Relaxed crystal structures

OsB (P63/mmc), relaxed in r2SCAN:
{"group": "P6_3/mmc", "cell": {"a": 3.487, "c": 3.927}, "sites": [["B", "2a", 0, 0, 0], ["Os", "2c", "1/3", "2/3", 0.25]]}

RhIr2B3 (P63/mmc), relaxed in r2SCAN:
{"group": "P6_3/mmc", "cell": {"a": 3.436, "c": 12.13}, "sites": [["Rh", "2c", "1/3", "2/3", 0.25], ["Ir", "4f", "1/3", "2/3", 0.5844], ["B", "2a", 0, 0, 0], ["B", "4e", 0, 0, 0.1641]]}

Ir3BeB2 (P63/mmc), relaxed in r2SCAN:
{"group": "P6_3/mmc", "cell": {"a": 3.475, "c": 12.288}, "sites": [["Ir", "2c", "1/3", "2/3", 0.25], ["Ir", "4f", "1/3", "2/3", 0.589], ["Be", "2a", 0, 0, 0], ["B", "4e", 0, 0, 0.1656]]}

NaIrB (P63/mmc), relaxed in r2SCAN:
{"group": "P6_3/mmc", "cell": {"a": 3.458, "c": 9.44}, "sites": [["Na", "2a", 0, 0, 0], ["Ir", "2c", "1/3", "2/3", 0.25], ["B", "2d", "1/3", "2/3", 0.75]]}

LiIrB (P63/mmc), no spin, relaxed in r2SCAN:
{"group": "P6_3/mmc", "cell": {"a": 3.435, "c": 8.103}, "sites": [["Li", "2a", 0, 0, 0], ["Ir", "2c", "1/3", "2/3", 0.25], ["B", "2d", "1/3", "2/3", 0.75]]}

Ir2PdB3 (P63/mmc), relaxed in r2SCAN:
{"group": "P6_3/mmc", "cell": {"a": 3.431, "c": 12.639}, "sites": [["Pd", "2c", "1/3", "2/3", 0.25], ["Ir", "4f", "1/3", "2/3", 0.5862], ["B", "2a", 0, 0, 0], ["B", "4e", 0, 0, 0.1509]]}
